Relaxed point defects in Bi3ScS6 (R-3)

Each is one defect in a periodic cell, named by the atoms that it adds and removes. Nearby atoms may have rearranged, and its site needn't be the most stable one. Unless it was free, the lattice is the bulk crystal's, which may come from another functional.

Mn in place of one Sc atom (Bi18MnS36Sc5, charge +4, atomic moments summing to 2.3 μB), relaxed in r2SCAN:
60
Lattice="5.9196 -10.2531 0 -5.9196 -10.2531 0 0 0 -13.0918" pbc="T T T"
Mn 5.915 -10.251 -13.088
S -1.34 -15.447 -12.228
S 2.222 -13.975 -12.211
S -0.793 -11.622 -12.247
S 3.998 -9.95 -11.728
S -4.7 -8.735 -11.749
S 0.687 -1.808 -11.707
Bi -2.816 -6.217 -11.376
Bi 1.972 -4.731 -11.36
Bi 0.82 -9.58 -11.346
Sc -0.003 -13.653 -10.859
Bi -0.918 -17.85 -10.52
Bi 4.082 -12.396 -10.523
Bi -3.128 -10.802 -10.507
S -1.319 -8.466 -10.288
S 2.064 -7.146 -10.307
S -0.762 -4.892 -10.34
S 0.73 -15.769 -9.578
S -2.236 -13.32 -9.595
S 1.405 -11.906 -9.584
Sc -0.013 -6.833 -8.721
S -0.773 -18.49 -7.926
S 4.624 -12.06 -7.9
S -3.694 -10.554 -7.874
S 0.716 -8.779 -7.166
S -2.049 -6.497 -7.164
S 1.293 -5.221 -7.212
Bi 0.89 -16.394 -6.97
Bi -2.821 -13.082 -6.976
Bi 1.897 -11.547 -6.964
Sc 0.003 -0.008 -6.531
Bi -1.881 -8.976 -6.129
Bi 2.811 -7.409 -6.113
Bi -0.884 -4.116 -6.114
S -1.289 -15.313 -5.872
S 2.046 -14.015 -5.913
S -0.729 -11.739 -5.927
S 3.691 -9.976 -5.211
S -4.64 -8.431 -5.182
S 0.81 -2.029 -5.156
Sc -0.002 -13.681 -4.362
S -1.39 -8.618 -3.506
S 2.24 -7.169 -3.501
S -0.757 -4.736 -3.506
S -2.068 -13.362 -2.781
S 1.298 -12.027 -2.812
S 0.766 -15.61 -2.749
Bi 3.126 -9.727 -2.596
Bi -4.097 -8.111 -2.563
Bi 0.917 -2.67 -2.558
Sc -0.003 -6.848 -2.235
Bi -1.954 -15.783 -1.738
Bi 2.818 -14.266 -1.72
Bi -0.843 -10.913 -1.744
S -0.693 -18.696 -1.399
S 4.688 -11.765 -1.367
S -3.999 -10.554 -1.361
S -2.225 -6.507 -0.881
S 1.354 -5.09 -0.86
S 0.764 -8.881 -0.836

Mn in place of one Sc atom (Bi18MnS36Sc5, charge +2, atomic moments summing to 2.3 μB), relaxed in r2SCAN:
60
Lattice="5.9196 -10.2531 0 -5.9196 -10.2531 0 0 0 -13.0918" pbc="T T T"
S -0.762 -11.631 -12.257
S -1.376 -15.39 -12.241
S 2.187 -14.006 -12.235
S 3.995 -9.955 -11.707
S -4.689 -8.751 -11.718
S 0.683 -1.822 -11.703
Bi -2.807 -6.216 -11.354
Bi 0.839 -9.576 -11.344
Bi 1.947 -4.741 -11.349
Sc -0.001 -13.667 -10.855
Bi -0.907 -17.829 -10.529
Bi 4.053 -12.393 -10.519
Bi -3.135 -10.806 -10.517
S -1.306 -8.477 -10.279
S 2.06 -7.154 -10.302
S -0.766 -4.898 -10.31
S 0.78 -15.754 -9.567
S -2.227 -13.337 -9.579
S 1.384 -11.909 -9.574
Sc -0.008 -6.839 -8.721
S -0.8 -18.477 -7.927
S 4.588 -12.013 -7.903
S -3.722 -10.56 -7.901
S 0.732 -8.773 -7.164
S -2.05 -6.516 -7.165
S 1.299 -5.22 -7.214
Bi 0.88 -16.395 -6.969
Bi -2.807 -13.089 -6.974
Bi 1.912 -11.537 -6.97
Sc -0.001 0 -6.543
Bi -1.908 -8.974 -6.116
Bi 2.804 -7.414 -6.114
Bi -0.883 -4.118 -6.121
S -1.299 -15.294 -5.877
S 2.05 -13.994 -5.921
S -0.736 -11.738 -5.925
S 3.723 -9.949 -5.187
S -4.593 -8.489 -5.184
S 0.8 -2.031 -5.164
Sc 0.004 -13.672 -4.37
S -1.385 -8.601 -3.514
S 2.221 -7.171 -3.511
S -0.782 -4.756 -3.526
S 0.762 -15.605 -2.773
S -2.062 -13.357 -2.787
S 1.305 -12.033 -2.812
Bi 3.134 -9.7 -2.576
Bi -4.06 -8.107 -2.568
Bi 0.907 -2.681 -2.564
Sc -0.006 -6.841 -2.234
Bi -1.953 -15.772 -1.74
Bi 2.806 -14.29 -1.735
Bi -0.845 -10.929 -1.747
S -0.687 -18.686 -1.391
S 4.685 -11.761 -1.378
S -4.004 -10.556 -1.387
S -2.188 -6.496 -0.854
S 0.755 -8.877 -0.831
S 1.37 -5.12 -0.847
Mn -0.003 -0.004 0

Mn in place of one Sc atom (Bi18MnS36Sc5, atomic moments summing to 3.8 μB), relaxed in r2SCAN:
60
Lattice="5.9196 -10.2531 0 -5.9196 -10.2531 0 0 0 -13.0918" pbc="T T T"
S -1.377 -15.395 -12.265
S -0.769 -11.661 -12.279
S 2.191 -14.033 -12.235
S -4.676 -8.79 -11.677
S 3.99 -9.989 -11.645
S 0.768 -2.025 -11.559
Bi -2.814 -6.278 -11.36
Bi 0.871 -9.561 -11.335
Bi 1.911 -4.713 -11.335
Sc 0.011 -13.69 -10.889
Bi -0.91 -17.861 -10.533
Bi 4.091 -12.426 -10.502
Bi -3.14 -10.897 -10.505
S -1.309 -8.499 -10.262
S 2.057 -7.223 -10.273
S -0.775 -4.965 -10.316
S 0.796 -15.767 -9.575
S 1.401 -11.952 -9.571
S -2.165 -13.386 -9.538
Sc -0.002 -6.878 -8.727
S -0.788 -18.478 -7.935
S 4.577 -11.997 -7.905
S -3.75 -10.607 -7.907
S -2.047 -6.522 -7.159
S 1.292 -5.218 -7.237
S 0.73 -8.773 -7.13
Bi 0.883 -16.386 -6.977
Bi -2.809 -13.108 -6.963
Bi 1.909 -11.539 -6.995
Sc -0.002 -0.001 -6.545
Bi -1.913 -8.969 -6.095
Bi 2.806 -7.401 -6.127
Bi -0.886 -4.122 -6.112
S -0.733 -11.735 -5.958
S -1.295 -15.291 -5.852
S 2.044 -13.985 -5.931
S 3.747 -9.902 -5.183
S -4.58 -8.512 -5.185
S 0.785 -2.031 -5.155
Sc -0.001 -13.632 -4.363
S 2.162 -7.122 -3.552
S -1.405 -8.557 -3.519
S -0.799 -4.741 -3.514
S 0.772 -15.543 -2.774
S -2.06 -13.285 -2.816
S 1.305 -12.009 -2.829
Bi 3.136 -9.612 -2.584
Bi -4.094 -8.082 -2.588
Bi 0.907 -2.647 -2.556
Sc -0.014 -6.819 -2.202
Bi -1.914 -15.795 -1.754
Bi -0.874 -10.947 -1.754
Bi 2.811 -14.23 -1.731
S -0.772 -18.483 -1.531
S 4.672 -11.718 -1.413
S -3.993 -10.519 -1.444
S -2.194 -6.476 -0.855
S 0.766 -8.847 -0.81
S 1.374 -5.114 -0.825
Mn 5.918 -10.254 0.001

Mn in place of one Sc atom (Bi18MnS36Sc5, charge -2, atomic moments summing to 4 μB), relaxed in r2SCAN:
60
Lattice="5.9196 -10.2531 0 -5.9196 -10.2531 0 0 0 -13.0918" pbc="T T T"
S -1.372 -15.403 -12.258
S 2.171 -14.018 -12.264
S -0.773 -11.65 -12.275
S -4.631 -8.637 -11.561
S 3.878 -9.934 -11.514
S 0.74 -1.923 -11.506
Bi 0.901 -9.585 -11.325
Bi -2.829 -6.272 -11.328
Bi 1.943 -4.679 -11.319
Sc 0 -13.678 -10.903
Bi 4.004 -12.413 -10.459
Bi -3.106 -10.8 -10.457
Bi -0.923 -17.775 -10.45
S 2.042 -7.152 -10.294
S -0.752 -4.911 -10.297
S -1.294 -8.454 -10.247
S -2.18 -13.344 -9.555
S 0.809 -15.707 -9.54
S 1.363 -11.941 -9.55
Sc -0.001 -6.836 -8.712
S -0.775 -18.492 -7.882
S 4.547 -11.951 -7.88
S -3.756 -10.595 -7.889
S 0.767 -8.765 -7.175
S -2.049 -6.525 -7.165
S 1.294 -5.207 -7.217
Bi -2.845 -13.076 -6.952
Bi 0.893 -16.448 -6.948
Bi 1.959 -11.515 -6.949
Mn 0.001 0 -6.546
Bi -1.957 -8.991 -6.142
Bi 2.847 -7.431 -6.14
Bi -0.892 -4.058 -6.144
S -1.292 -15.3 -5.875
S 2.051 -13.981 -5.927
S -0.765 -11.741 -5.916
S 3.757 -9.912 -5.203
S -4.545 -8.554 -5.213
S 0.777 -2.015 -5.21
Sc 0.003 -13.671 -4.38
S -0.807 -4.799 -3.552
S -1.361 -8.565 -3.542
S 2.182 -7.161 -3.537
S 0.754 -15.595 -2.794
S -2.039 -13.354 -2.798
S 1.296 -12.052 -2.845
Bi 3.108 -9.706 -2.634
Bi -4.002 -8.093 -2.633
Bi 0.926 -2.731 -2.642
Sc 0.003 -6.829 -2.189
Bi -1.941 -15.827 -1.773
Bi 2.832 -14.234 -1.764
Bi -0.899 -10.92 -1.767
S -0.738 -18.583 -1.585
S -3.876 -10.572 -1.578
S 4.634 -11.868 -1.532
S 0.775 -8.856 -0.817
S -2.169 -6.488 -0.828
S 1.374 -5.103 -0.834
Sc 0.001 0 0

Mn in place of one Sc atom (Bi18MnS36Sc5, charge -1, atomic moments summing to 4.6 μB), relaxed in r2SCAN:
60
Lattice="5.9196 -10.2531 0 -5.9196 -10.2531 0 0 0 -13.0918" pbc="T T T"
S -1.374 -15.384 -12.266
S 2.17 -14.017 -12.263
S -0.753 -11.633 -12.283
S -4.619 -8.644 -11.562
S 3.873 -9.936 -11.524
S 0.738 -1.926 -11.512
Bi 0.879 -9.564 -11.321
Bi -2.807 -6.257 -11.335
Bi 1.922 -4.7 -11.33
Sc 0.001 -13.674 -10.9
Bi -0.893 -17.805 -10.452
Bi -3.124 -10.812 -10.451
Bi 4.025 -12.389 -10.446
S 2.049 -7.147 -10.285
S -0.75 -4.904 -10.285
S -1.299 -8.45 -10.244
S -2.18 -13.339 -9.556
S 0.787 -15.716 -9.538
S 1.361 -11.943 -9.549
Sc 0.001 -6.834 -8.707
S -0.763 -18.478 -7.887
S 4.55 -11.949 -7.887
S -3.757 -10.599 -7.888
S 0.763 -8.769 -7.178
S -2.053 -6.524 -7.171
S 1.301 -5.207 -7.216
Bi -2.828 -13.068 -6.959
Bi 1.946 -11.533 -6.962
Bi 0.872 -16.425 -6.948
Mn 0.001 0 -6.546
Bi -1.943 -8.973 -6.13
Bi 2.831 -7.438 -6.133
Bi -0.87 -4.081 -6.143
S -1.299 -15.299 -5.876
S 2.055 -13.981 -5.921
S -0.761 -11.737 -5.914
S 3.759 -9.907 -5.204
S -4.548 -8.557 -5.205
S 0.766 -2.028 -5.205
Sc 0.001 -13.673 -4.385
S -0.785 -4.79 -3.554
S -1.359 -8.563 -3.543
S 2.182 -7.167 -3.536
S 0.752 -15.603 -2.807
S -2.047 -13.359 -2.807
S 1.3 -12.056 -2.849
Bi 3.125 -9.694 -2.641
Bi -4.023 -8.117 -2.646
Bi 0.895 -2.7 -2.639
Sc 0.002 -6.832 -2.192
Bi -1.92 -15.807 -1.763
Bi 2.809 -14.249 -1.757
Bi -0.878 -10.942 -1.771
S -0.737 -18.58 -1.579
S -3.871 -10.57 -1.568
S 4.621 -11.861 -1.529
S 0.755 -8.873 -0.809
S -2.167 -6.489 -0.829
S 1.376 -5.122 -0.826
Sc 0.001 0 0

Mn in place of one Sc atom (Bi18MnS36Sc5, charge +1, atomic moments summing to 3 μB), relaxed in r2SCAN:
60
Lattice="5.9196 -10.2531 0 -5.9196 -10.2531 0 0 0 -13.0918" pbc="T T T"
Mn -0.004 -20.495 -13.088
S -0.761 -11.613 -12.254
S -1.387 -15.356 -12.249
S 2.169 -14.006 -12.244
S 3.996 -9.941 -11.699
S -4.689 -8.737 -11.715
S 0.688 -1.807 -11.698
Bi 0.834 -9.562 -11.34
Bi -2.809 -6.195 -11.345
Bi 1.953 -4.726 -11.342
Sc 0.001 -13.656 -10.856
Bi -0.901 -17.81 -10.519
Bi 4.042 -12.377 -10.511
Bi -3.139 -10.792 -10.511
S -1.308 -8.46 -10.275
S 2.061 -7.136 -10.297
S -0.773 -4.886 -10.302
S 0.782 -15.738 -9.559
S -2.209 -13.315 -9.566
S 1.393 -11.913 -9.566
Sc -0.012 -6.826 -8.715
S -0.8 -18.462 -7.925
S 4.571 -11.976 -7.911
S -3.746 -10.558 -7.909
S 0.735 -8.755 -7.164
S -2.054 -6.509 -7.165
S 1.297 -5.209 -7.214
Bi 0.875 -16.387 -6.962
Bi -2.809 -13.08 -6.965
Bi 1.918 -11.523 -6.968
Sc -0.003 -20.494 -6.539
Bi -1.919 -8.962 -6.113
Bi 2.8 -7.399 -6.117
Bi -0.887 -4.1 -6.12
S -1.306 -15.274 -5.868
S 2.046 -13.975 -5.917
S -0.743 -11.729 -5.919
S 3.739 -9.924 -5.171
S -4.577 -8.507 -5.168
S 0.793 -2.022 -5.155
Sc 0.003 -13.657 -4.366
S -1.397 -8.572 -3.514
S 2.201 -7.164 -3.517
S -0.793 -4.746 -3.523
S 0.768 -15.597 -2.783
S -2.068 -13.352 -2.784
S 1.299 -12.022 -2.808
Bi 3.131 -9.692 -2.573
Bi -4.051 -8.106 -2.571
Bi 0.897 -2.672 -2.563
Sc -0.008 -6.826 -2.225
Bi -1.956 -15.764 -1.74
Bi 2.804 -14.284 -1.74
Bi -0.847 -10.921 -1.744
S -0.695 -18.675 -1.391
S 4.682 -11.745 -1.372
S -4.002 -10.544 -1.389
S 0.747 -8.87 -0.827
S -2.174 -6.471 -0.838
S 1.385 -5.133 -0.831

Mn in place of one Sc atom (Bi18MnS36Sc5, charge -3, atomic moments summing to 4.6 μB), relaxed in r2SCAN:
60
Lattice="5.9196 -10.2531 0 -5.9196 -10.2531 0 0 0 -13.0918" pbc="T T T"
S -1.369 -15.399 -12.258
S 2.182 -14.017 -12.262
S -0.78 -11.658 -12.27
S -4.639 -8.634 -11.557
S 3.888 -9.935 -11.496
S 0.741 -1.917 -11.497
Bi 0.932 -9.61 -11.323
Bi -2.848 -6.292 -11.316
Bi 1.949 -4.656 -11.318
Sc 0.013 -13.677 -10.896
Bi 3.985 -12.439 -10.463
Bi -3.079 -10.795 -10.466
Bi -0.945 -17.747 -10.436
S 2.035 -7.154 -10.309
S -0.748 -4.919 -10.312
S -1.284 -8.458 -10.241
S -2.173 -13.349 -9.553
S 1.364 -11.927 -9.552
S 0.842 -15.697 -9.548
Sc 0.004 -6.829 -8.708
S -0.82 -18.509 -7.885
S 4.549 -11.952 -7.872
S -3.757 -10.59 -7.9
S 0.771 -8.76 -7.168
S -2.036 -6.507 -7.154
S 1.286 -5.204 -7.204
Bi 0.941 -16.487 -6.936
Bi -2.87 -13.102 -6.941
Bi 1.982 -11.48 -6.921
Mn 0.001 0 -6.546
Bi -1.979 -9.026 -6.17
Bi 2.873 -7.405 -6.151
Bi -0.939 -4.019 -6.156
S -1.284 -15.303 -5.888
S 2.038 -13.998 -5.938
S -0.768 -11.746 -5.924
S 3.759 -9.916 -5.192
S -4.547 -8.555 -5.22
S 0.822 -1.996 -5.207
Sc -0.002 -13.677 -4.384
S -1.363 -8.579 -3.539
S 2.176 -7.157 -3.539
S -0.84 -4.809 -3.544
S 1.286 -12.048 -2.852
S 0.75 -15.587 -2.78
S -2.033 -13.352 -2.783
Bi 0.946 -2.759 -2.656
Bi 3.081 -9.71 -2.626
Bi -3.983 -8.067 -2.628
Sc -0.01 -6.829 -2.197
Bi -1.947 -15.85 -1.773
Bi 2.85 -14.214 -1.776
Bi -0.929 -10.896 -1.769
S -0.739 -18.588 -1.595
S -3.885 -10.571 -1.596
S 4.641 -11.871 -1.535
S 0.782 -8.848 -0.822
S -2.179 -6.489 -0.83
S 1.371 -5.107 -0.834
Sc -5.918 -10.253 0

Mn in place of one Sc atom (Bi18MnS36Sc5, charge +3, atomic moments summing to 3 μB), relaxed in r2SCAN:
60
Lattice="5.9196 -10.2531 0 -5.9196 -10.2531 0 0 0 -13.0918" pbc="T T T"
Sc -5.918 -10.253 -13.09
S -1.314 -15.481 -12.199
S 2.241 -13.931 -12.199
S -0.837 -11.631 -12.23
S 3.851 -9.941 -11.556
S -4.617 -8.636 -11.57
S 0.725 -1.949 -11.536
Bi 0.833 -9.535 -11.339
Bi -2.779 -6.255 -11.348
Bi 1.9 -4.737 -11.34
Sc -0.002 -13.669 -10.865
Bi -0.874 -17.881 -10.444
Bi 4.051 -12.334 -10.443
Bi -3.212 -10.817 -10.421
S -0.731 -4.892 -10.257
S -1.332 -8.445 -10.2
S 2.042 -7.167 -10.247
S 0.801 -15.765 -9.524
S -2.264 -13.378 -9.542
S 1.355 -11.869 -9.539
Sc -0.008 -6.83 -8.705
S -0.636 -18.621 -7.839
S 4.643 -11.814 -7.804
S -3.909 -10.623 -7.797
S 0.749 -8.753 -7.096
S -2.042 -6.535 -7.066
S 1.263 -5.203 -7.13
Bi 0.989 -16.408 -6.974
Bi -2.849 -13.182 -6.963
Bi 1.861 -11.432 -6.971
Mn 0 0 -6.546
Bi -1.866 -9.071 -6.12
Bi 2.854 -7.329 -6.129
Bi -0.985 -4.092 -6.119
S -1.262 -15.302 -5.962
S 2.044 -13.971 -6.027
S -0.746 -11.752 -5.995
S 3.91 -9.881 -5.294
S -4.64 -8.692 -5.287
S 0.636 -1.885 -5.253
Sc 0.011 -13.677 -4.388
S -1.355 -8.634 -3.553
S 2.267 -7.129 -3.551
S -0.8 -4.743 -3.569
S 1.336 -12.063 -2.893
S 0.732 -15.615 -2.836
S -2.038 -13.339 -2.846
Bi 3.209 -9.684 -2.669
Bi -4.047 -8.173 -2.648
Bi 0.874 -2.63 -2.648
Sc 0.005 -6.837 -2.226
Bi -1.896 -15.769 -1.752
Bi -0.831 -10.974 -1.756
Bi 2.782 -14.25 -1.744
S -0.724 -18.56 -1.552
S 4.621 -11.87 -1.52
S -3.851 -10.568 -1.535
S 0.84 -8.875 -0.863
S -2.236 -6.575 -0.891
S 1.315 -5.024 -0.893
